Relaxed structures from a DFT study of an interstitial N2 molecule in amorphous In-Ga-Zn oxide (In:Ga:Zn = 1:1:4)

They can include metastable forms and reference structures, such as a clean host or a free molecule. Learned potentials proposed many of the starting structures, and made any amorphous part.

A periodic cell (Ga12In12N2O84Zn48), relaxed in r2SCAN:
158
Lattice="12.4919 0 0 0 12.4919 0 0 0 12.4919" pbc="T T T"
Ga 2.538 2.096 0.047
Zn 0.614 7.03 0.086
O 2.782 4.645 0.192
Zn 5.429 10.87 0.242
O 1.97 0.345 0.26
O 9.601 6.084 0.339
O 5.671 0.304 0.413
Zn 3.833 6.368 0.384
In 7.429 6.36 0.365
O 5.378 7.487 0.371
O 6.442 4.557 0.479
O 11.335 0.854 0.755
O 8.561 2.193 0.846
N 11.282 3.851 0.819
O 9.658 9.122 0.961
O 8.441 11.84 1.051
N 12.306 3.655 1.165
Zn 11.618 9.71 1.378
Zn 2.785 11.36 1.362
Zn 0.45 0.294 1.582
Ga 7.38 3.377 1.565
O 3.253 2.429 1.762
O 0.876 10.848 1.822
Zn 4.94 1.224 1.943
In 9.689 0.802 2.006
Ga 3.021 4.237 1.963
O 0.277 6.722 2.012
Zn 10.12 5.355 2.111
Zn 5.549 8.344 2.108
O 5.697 10.281 2.098
O 7.34 7.404 2.166
O 3.8 5.932 2.357
Ga 8.91 8.346 2.466
Zn 7.465 11.125 2.528
O 6.079 2.603 2.634
O 8.372 4.504 2.655
O 3.619 12.444 2.767
O 10.749 11.837 3.085
O 0.729 1.489 3.173
In 1.944 6.669 3.202
O 9.809 6.945 3.162
O 1.761 4.429 3.293
O 11.641 9.189 3.284
O 2.219 8.745 3.427
Ga 0.851 9.93 3.454
Zn 0.157 3.315 3.635
Zn 11.627 7.245 3.59
O 8.421 9.746 3.571
Zn 4.944 11.337 3.627
Zn 2.659 1.429 3.702
O 11.04 4.362 3.692
Zn 7.685 5.998 3.705
O 9.093 1.701 3.818
O 6.644 12.331 3.826
O 5.097 8.248 4.032
Zn 12.122 0.169 4.119
Zn 9.269 3.558 4.183
Zn 4.78 6.331 4.157
Zn 10.216 10.356 4.158
Ga 5.774 3.279 4.333
O 6.084 5.054 4.475
O 3.983 2.864 4.693
Zn 6.843 8.954 4.695
Ga 7.735 0.901 4.824
O 0.705 11.082 4.837
Zn 3.472 8.911 4.925
O 2.977 6.311 5.006
O 7.715 7.343 5.027
Zn 2.512 4.25 5.159
O 3.98 10.822 5.259
O 6.948 2.445 5.509
O 11.773 6.954 5.524
O 0.499 3.679 5.622
O 2.312 1.046 5.706
O 9.116 4.777 5.793
O 11.728 0.663 5.906
In 11.244 4.903 5.934
Zn 2.262 11.608 5.885
O 8.747 0.039 6.135
O 10.446 9.964 6.083
O 6.821 10.173 6.136
Zn 3.957 1.799 6.375
Zn 0.675 1.893 6.383
Ga 10.993 8.23 6.633
O 2.551 8.475 6.557
Ga 5.301 11.018 6.571
Zn 11.915 11.216 6.665
In 7.951 6.413 6.75
Zn 8.568 10.692 6.778
O 5.255 0.346 6.853
Ga 10.171 0.932 6.896
Ga 2.818 6.649 6.901
Zn 8.118 3.359 6.95
O 2.855 4.691 7.026
O 10.104 2.721 7.196
O 9.62 7.443 7.537
O 1.209 11.226 7.54
O 6.885 4.822 7.681
Zn 4.865 4.599 7.876
O 4.422 6.611 7.857
O 11.954 4.959 8.04
O 4.54 2.604 8.133
Zn 1.318 4.183 8.074
O 12.054 8.601 8.133
O 4.571 10.179 8.055
Ga 5.98 1.365 8.245
In 1.593 9.225 8.217
O 10.917 12.299 8.198
O 7.661 1.973 8.304
O 0.649 2.199 8.345
O 7.087 7.589 8.422
Zn 5.258 8.352 8.358
Zn 11.338 3.124 8.641
O 1.746 6.99 8.656
O 8.374 10.425 8.695
Zn 0.695 0.218 8.784
Zn 3.921 11.676 8.961
In 12.144 6.724 9.227
In 8.903 8.462 9.332
O 5.641 0.023 9.555
O 2.657 0.407 9.571
Zn 3.008 2.444 9.552
In 7.08 5.767 9.625
Zn 9.877 11.599 9.61
O 2.385 4.357 9.718
In 3.389 6.305 9.889
Zn 7.195 11.399 9.934
O 5.166 5.114 10.143
In 8.514 2.417 10.178
O 8.644 4.545 10.222
O 10.325 7.18 10.232
O 4.413 8.221 10.162
O 1.567 9.885 10.217
O 10.618 2.659 10.357
O 0 12.066 10.575
O 8.593 0.225 10.664
O 10.091 10.004 10.753
Zn 12.116 10.073 10.835
O 7.59 7.358 11.018
Zn 10.196 5.286 11.083
Zn 2.007 11.739 11.098
Zn 5.209 0.984 11.166
O 6.688 2.3 11.155
O 12.292 5.705 11.175
O 3.915 2.38 11.343
Zn 1.299 4.492 11.335
Zn 5.979 8.491 11.256
Zn 2.962 8.985 11.313
In 11.845 1.382 11.368
Zn 5.407 3.754 11.506
O 6.863 10.232 11.508
O 1.025 2.599 11.613
O 2.415 7.173 11.757
Zn 10.349 7.848 12.084
Zn 8.802 10.461 12.22
O 3.534 10.585 12.231
O 12.15 8.729 12.283
Zn 7.582 0.768 12.391

A periodic cell (Ga12In12N2O84Zn48), relaxed in HSE06:
158
Lattice="12.4919 0 0 0 12.4919 0 0 0 12.4919" pbc="T T T"
Ga 2.535 2.106 0.044
Zn 0.622 7.042 0.081
O 2.773 4.658 0.195
Zn 5.428 10.877 0.246
O 1.968 0.357 0.26
O 9.595 6.101 0.348
O 5.676 0.309 0.407
Zn 3.825 6.386 0.393
In 7.424 6.362 0.374
O 5.383 7.488 0.385
O 6.467 4.557 0.48
O 11.327 0.845 0.744
N 11.212 3.796 0.679
O 8.559 2.183 0.869
O 9.654 9.126 0.961
N 12.19 3.696 1.15
O 8.445 11.839 1.067
Zn 11.623 9.705 1.377
Zn 2.778 11.372 1.356
Zn 0.444 0.303 1.58
Ga 7.386 3.376 1.575
O 3.251 2.445 1.752
O 0.88 10.856 1.828
Zn 4.933 1.238 1.926
In 9.693 0.794 2.006
Ga 3.007 4.248 1.958
O 0.301 6.741 2.021
Zn 10.092 5.384 2.133
Zn 5.557 8.354 2.118
O 5.692 10.288 2.101
O 7.345 7.401 2.167
O 3.785 5.938 2.358
Ga 8.907 8.35 2.46
Zn 7.459 11.124 2.54
O 6.078 2.605 2.631
O 8.369 4.503 2.668
O 3.622 12.457 2.76
O 10.751 11.852 3.096
O 0.721 1.493 3.172
In 1.953 6.676 3.206
O 9.809 6.971 3.178
O 1.764 4.438 3.292
O 11.648 9.2 3.278
O 2.206 8.744 3.445
Ga 0.852 9.939 3.452
Zn 0.16 3.329 3.628
Zn 11.629 7.261 3.585
O 8.423 9.739 3.57
Zn 4.944 11.358 3.628
Zn 2.65 1.431 3.699
O 11.042 4.374 3.685
Zn 7.658 5.995 3.707
O 9.098 1.699 3.811
O 6.649 12.332 3.837
O 5.099 8.247 4.04
Zn 12.125 0.173 4.133
Zn 9.288 3.557 4.184
Zn 4.766 6.334 4.164
Zn 10.219 10.356 4.152
Ga 5.771 3.271 4.329
O 6.061 5.044 4.456
O 3.985 2.862 4.697
Zn 6.855 8.937 4.711
Ga 7.746 0.905 4.819
O 0.707 11.083 4.835
Zn 3.468 8.913 4.93
O 2.964 6.317 5.011
O 7.688 7.312 5.051
Zn 2.51 4.255 5.159
O 3.982 10.824 5.259
O 6.95 2.443 5.5
O 11.774 6.958 5.522
O 0.489 3.686 5.621
O 2.309 1.048 5.705
O 9.148 4.771 5.81
O 11.729 0.659 5.919
In 11.26 4.921 5.924
Zn 2.256 11.612 5.883
O 8.746 0.04 6.132
O 10.454 9.957 6.08
O 6.824 10.181 6.127
Zn 3.96 1.791 6.368
Zn 0.67 1.899 6.378
Ga 10.997 8.23 6.631
O 2.569 8.471 6.58
Ga 5.303 11.008 6.567
Zn 11.914 11.217 6.675
In 7.979 6.397 6.762
Zn 8.567 10.695 6.785
O 5.234 0.331 6.876
Ga 10.169 0.915 6.901
Ga 2.821 6.645 6.91
Zn 8.121 3.348 6.954
O 2.848 4.696 7.024
O 10.089 2.695 7.204
O 9.619 7.457 7.53
O 1.212 11.213 7.542
O 6.902 4.825 7.683
Zn 4.876 4.6 7.881
O 4.421 6.6 7.864
O 11.95 4.959 8.038
O 4.545 2.604 8.129
Zn 1.317 4.188 8.077
O 12.064 8.573 8.128
O 4.597 10.174 8.056
Ga 5.975 1.36 8.246
In 1.583 9.214 8.212
O 10.898 12.271 8.192
O 7.647 1.971 8.313
O 0.656 2.197 8.338
O 7.103 7.567 8.436
Zn 5.266 8.337 8.362
Zn 11.336 3.111 8.627
O 1.747 6.983 8.66
O 8.366 10.404 8.701
Zn 0.726 0.214 8.787
Zn 3.948 11.68 8.953
In 12.149 6.712 9.225
In 8.902 8.455 9.319
O 5.647 0.031 9.563
O 2.673 0.401 9.573
Zn 3.029 2.45 9.552
In 7.09 5.752 9.627
Zn 9.859 11.592 9.612
O 2.39 4.361 9.717
In 3.392 6.305 9.884
Zn 7.187 11.385 9.944
O 5.176 5.122 10.144
In 8.516 2.403 10.168
O 8.655 4.53 10.206
O 10.326 7.191 10.217
O 4.423 8.207 10.164
O 1.571 9.881 10.198
O 10.611 2.584 10.324
O 0.015 12.074 10.574
O 8.575 0.21 10.668
O 10.092 10.001 10.757
Zn 12.122 10.078 10.829
O 7.591 7.327 11.025
Zn 10.165 5.325 11.085
Zn 2.018 11.744 11.098
Zn 5.224 1.005 11.169
O 6.706 2.309 11.158
O 12.296 5.722 11.162
O 3.916 2.387 11.347
Zn 1.301 4.497 11.33
Zn 5.988 8.467 11.262
Zn 2.968 8.99 11.291
In 11.857 1.376 11.37
Zn 5.426 3.76 11.504
O 6.855 10.219 11.515
O 1.009 2.61 11.645
O 2.425 7.177 11.748
Zn 10.344 7.874 12.068
Zn 8.794 10.465 12.223
O 3.53 10.59 12.226
O 12.151 8.736 12.281
Zn 7.592 0.768 12.402
